Relaxed structures: P42/nmc ZrO2(100) on P-4m2 InGaAs2(100) [zincblende (110)]

4 cells of ZrO2(100) on 3 of InGaAs2(100), with [010] along [011]; the film is strained by +0.6% and −2.5% in the plane and +0.4% along its normal. The learned potential PET-MAD placed the film on the substrate, for up to three pairs of terminations. DFT then relaxed up to 6 Å on each side of the interface, with the rest of the substrate held and the rest of the film rigid, and the same atoms of each slab alone.

The strained slab of P42/nmc ZrO2(100) alone (88 O and 44 Zr atoms), relaxed in r2SCAN+rVV10:
132
Lattice="4.1287 5.929 0 -8.2574 5.929 0 0 0 32" pbc="T T F"
O -3.231 3.438 6.905
O -7.359 6.403 6.905
O -1.168 6.401 6.905
O -5.297 9.365 6.904
O -1.258 2.017 6.951
O -5.387 4.982 6.951
O 0.807 4.984 6.951
O -3.321 7.949 6.951
Zr -1.277 4.268 7.206
Zr -5.406 7.232 7.206
Zr 0.789 7.231 7.206
Zr -3.34 10.195 7.206
Zr -0.217 1.272 8.534
Zr -4.345 4.237 8.534
Zr 1.848 4.237 8.534
Zr -2.281 7.201 8.534
O -0.268 3.522 8.771
O -2.342 5.034 8.768
O -4.397 6.487 8.77
O 1.796 6.486 8.772
O -6.471 7.998 8.768
O -0.277 7.998 8.767
O -2.332 9.451 8.772
O -4.406 10.962 8.767
O -0.8 1.68 10.554
O -4.928 4.645 10.554
O 1.264 4.644 10.554
O -2.865 7.608 10.554
O -2.848 3.175 10.674
Zr -1.02 4.112 10.675
O -6.977 6.139 10.674
O -0.784 6.139 10.674
Zr -5.149 7.076 10.675
Zr 1.045 7.077 10.676
O -4.913 9.104 10.674
Zr -3.084 10.041 10.676
Zr 0.031 1.082 12.389
O -0.158 3.461 12.39
Zr -4.098 4.047 12.389
Zr 2.095 4.047 12.389
O -2.223 4.941 12.391
O -4.287 6.425 12.39
O 1.906 6.425 12.39
Zr -2.033 7.011 12.389
O -6.351 7.906 12.391
O -0.158 7.906 12.391
O -2.222 9.39 12.39
O -4.287 10.87 12.391
O -0.8 1.691 14.196
O -2.866 3.172 14.197
Zr -0.99 4.064 14.195
O -4.928 4.655 14.196
O 1.265 4.655 14.196
O -6.995 6.136 14.197
O -0.802 6.136 14.197
Zr -5.118 7.029 14.195
Zr 1.075 7.029 14.195
O -2.864 7.62 14.196
O -4.93 9.101 14.197
Zr -3.054 9.993 14.195
Zr 0.031 1.082 16
O -0.158 3.461 16.001
Zr -4.098 4.047 16
Zr 2.095 4.047 16
O -2.223 4.941 16.002
O -4.287 6.425 16.001
O 1.906 6.425 16.001
Zr -2.033 7.011 16
O -6.351 7.906 16.002
O -0.158 7.906 16.002
O -2.222 9.39 16.001
O -4.287 10.87 16.002
O -0.8 1.691 17.807
O -2.866 3.172 17.808
Zr -0.99 4.064 17.806
O -4.928 4.655 17.807
O 1.265 4.655 17.807
O -6.995 6.136 17.808
O -0.802 6.136 17.808
Zr -5.118 7.029 17.806
Zr 1.075 7.029 17.806
O -2.864 7.62 17.807
O -4.93 9.101 17.808
Zr -3.054 9.993 17.806
Zr 0.031 1.082 19.611
O -0.158 3.461 19.612
Zr -4.098 4.047 19.611
Zr 2.095 4.047 19.611
O -2.223 4.941 19.613
O -4.287 6.425 19.612
O 1.906 6.425 19.612
Zr -2.033 7.011 19.611
O -6.351 7.906 19.613
O -0.158 7.906 19.613
O -2.222 9.39 19.612
O -4.287 10.87 19.613
O -2.838 3.167 21.324
Zr -1.017 4.111 21.318
O -6.967 6.132 21.324
O -0.774 6.132 21.324
Zr -5.146 7.075 21.318
Zr 1.047 7.075 21.318
O -4.902 9.097 21.324
Zr -3.082 10.04 21.318
O -0.791 1.672 21.448
O -4.92 4.637 21.448
O 1.273 4.637 21.448
O -2.856 7.601 21.448
O -0.283 3.534 23.226
O -2.355 5.042 23.246
O -4.412 6.498 23.226
O 1.781 6.498 23.226
O -6.484 8.007 23.246
O -0.29 8.007 23.246
O -2.347 9.463 23.226
O -4.419 10.971 23.246
Zr -0.222 1.276 23.475
Zr -4.351 4.24 23.475
Zr 1.842 4.24 23.475
Zr -2.287 7.205 23.475
Zr -1.28 4.27 24.799
Zr -5.409 7.234 24.799
Zr 0.784 7.234 24.799
Zr -3.345 10.199 24.799
O -1.253 2.018 25.062
O -3.225 3.431 25.111
O -5.382 4.982 25.062
O 0.811 4.982 25.062
O -7.354 6.396 25.111
O -1.161 6.396 25.111
O -3.318 7.947 25.062
O -5.289 9.36 25.111

The interface (36 As, 18 Ga, 18 In, 88 O and 44 Zr atoms), relaxed in r2SCAN+rVV10:
204
Lattice="4.1287 5.929 0 -8.2574 5.929 0 0 0 57.6" pbc="T T F"
As -0.004 1.472 6.867
As -4.133 7.401 6.867
As -0.004 7.401 6.867
Ga -2.068 2.571 7.636
Ga -6.197 8.5 7.636
Ga -2.068 8.5 7.636
In 0.001 0.029 9.102
In -4.128 5.958 9.102
In 0.001 5.958 9.102
As -2.065 4.346 9.296
As 2.063 4.346 9.296
As -2.065 10.274 9.296
As 0.002 1.565 11.273
Ga -2.063 2.944 11.338
As -4.127 7.494 11.273
As 0.002 7.494 11.273
Ga -6.191 8.873 11.338
Ga -2.063 8.873 11.338
In 0 0 13.374
As -2.064 4.327 13.374
As 2.064 4.327 13.374
In -4.129 5.929 13.374
In 0 5.929 13.374
As -2.064 10.256 13.374
As 0 1.602 15.438
Ga -2.064 2.965 15.438
Ga 2.064 2.965 15.438
As -4.129 7.531 15.438
As 0 7.531 15.438
Ga -2.064 8.893 15.438
In 0 0 17.502
As -2.064 4.327 17.502
As 2.064 4.327 17.502
In -4.129 5.929 17.502
In 0 5.929 17.502
As -2.064 10.256 17.502
As 0 1.602 19.567
Ga -2.064 2.965 19.567
Ga 2.064 2.965 19.567
As -4.129 7.531 19.567
As 0 7.531 19.567
Ga -2.064 8.893 19.567
In 0 0 21.631
As -2.064 4.327 21.631
As 2.064 4.327 21.631
In -4.129 5.929 21.631
In 0 5.929 21.631
As -2.064 10.256 21.631
As 0 1.602 23.695
Ga -2.064 2.965 23.695
Ga 2.064 2.965 23.695
As -4.129 7.531 23.695
As 0 7.531 23.695
Ga -2.064 8.893 23.695
As 2.075 4.306 25.75
As -2.052 4.397 25.725
In 4.127 5.925 25.735
In 0.035 5.953 25.745
In -4.161 5.956 25.834
As -2.092 10.233 25.785
As 0.033 7.719 27.674
As 0.018 1.675 27.776
Ga -1.997 3.094 27.805
Ga -2.169 8.82 27.836
Ga -6.133 8.929 27.846
As -4.172 7.392 28.055
In -4.255 11.59 29.428
In 0.098 5.998 29.54
As 1.956 4.195 29.946
As -1.816 4.289 29.946
In -4.091 5.446 30.017
As -2.203 10.097 29.956
O 0.218 7.309 31.155
O -4.349 5.636 32.209
O -0.777 2.088 32.447
O -4.965 9.645 32.626
Zr -0.821 4.142 32.714
O -6.813 6.435 32.679
Zr 1.301 7.407 32.689
O -2.897 8.112 32.7
Zr -3.037 10.214 32.682
Zr -4.913 7.479 32.814
O -2.788 3.569 32.866
O 0.912 5.287 32.866
Zr -3.895 4.604 34.135
Zr 0.249 1.345 34.156
O -1.71 5.434 34.18
O -1.712 9.794 34.241
O 0.05 7.845 34.32
Zr 2.129 4.52 34.385
O -6 8.187 34.42
O -3.965 11.013 34.428
O 0.081 3.481 34.484
O -4.02 6.643 34.541
O 2.392 6.678 34.53
Zr -2.002 7.57 34.513
O -3.266 4.044 36.033
O 0.881 5.382 36.133
O -3.181 8.435 36.099
Zr -1.041 4.526 36.206
O -7.422 6.932 36.177
Zr 1.056 7.466 36.2
O -1.198 6.855 36.301
Zr -5.18 7.518 36.259
O -5.321 9.837 36.261
Zr -3.076 10.542 36.272
O -5.391 5.476 36.39
O -1.327 2.533 36.468
Zr -0.002 1.621 38.013
O 0.188 3.69 38.014
Zr -4.13 4.585 38.013
Zr 2.062 4.585 38.013
O -1.877 5.171 38.013
O -3.941 6.655 38.014
O 2.252 6.655 38.014
Zr -2.066 7.55 38.013
O -6.006 8.136 38.013
O 0.187 8.136 38.013
O -1.877 9.619 38.014
O -3.942 11.1 38.013
O -1.234 2.496 39.82
O -3.3 3.976 39.82
Zr -1.046 4.568 39.819
O -5.362 5.46 39.82
O 0.831 5.46 39.82
O -7.429 6.941 39.82
O -1.236 6.941 39.82
Zr -5.174 7.532 39.819
Zr 1.019 7.532 39.819
O -3.298 8.425 39.82
O -5.364 9.905 39.82
Zr -3.11 10.497 39.819
Zr -0.002 1.621 41.624
O 0.188 3.69 41.625
Zr -4.13 4.585 41.624
Zr 2.062 4.585 41.624
O -1.877 5.171 41.624
O -3.941 6.655 41.625
O 2.252 6.655 41.625
Zr -2.066 7.55 41.624
O -6.006 8.136 41.624
O 0.187 8.136 41.624
O -1.877 9.619 41.625
O -3.942 11.1 41.624
O -1.234 2.496 43.431
O -3.3 3.976 43.43
Zr -1.046 4.568 43.43
O -5.362 5.46 43.431
O 0.831 5.46 43.431
O -7.429 6.941 43.43
O -1.236 6.941 43.43
Zr -5.174 7.532 43.43
Zr 1.019 7.532 43.43
O -3.298 8.425 43.431
O -5.364 9.905 43.43
Zr -3.11 10.497 43.43
Zr -0.002 1.621 45.235
O 0.188 3.69 45.236
Zr -4.13 4.585 45.235
Zr 2.062 4.585 45.235
O -1.877 5.171 45.235
O -3.941 6.655 45.236
O 2.252 6.655 45.236
Zr -2.066 7.55 45.235
O -6.006 8.136 45.235
O 0.187 8.136 45.235
O -1.877 9.619 45.236
O -3.942 11.1 45.235
O -1.262 2.5 46.947
Zr -1.018 4.521 46.941
O -5.39 5.464 46.947
O 0.803 5.464 46.947
Zr -5.146 7.485 46.941
Zr 1.047 7.485 46.941
O -3.326 8.429 46.947
Zr -3.082 10.45 46.941
O -3.308 3.995 47.072
O -7.437 6.96 47.072
O -1.244 6.96 47.072
O -5.372 9.924 47.072
O -1.752 5.098 48.849
O -5.881 8.063 48.849
O 0.312 8.063 48.849
O -3.817 11.027 48.849
O 0.32 3.59 48.87
O -3.809 6.554 48.87
O 2.384 6.554 48.87
O -1.745 9.518 48.87
Zr 0.252 1.427 49.098
Zr -3.877 4.391 49.098
Zr 2.316 4.391 49.098
Zr -1.813 7.356 49.098
Zr -0.755 4.362 50.422
Zr -4.884 7.326 50.422
Zr 1.309 7.326 50.422
Zr -2.819 10.291 50.422
O -0.874 2.236 50.734
O -2.846 3.65 50.686
O -5.003 5.201 50.734
O 1.19 5.201 50.734
O -6.975 6.614 50.686
O -0.782 6.614 50.686
O -2.939 8.165 50.734
O -4.911 9.579 50.686
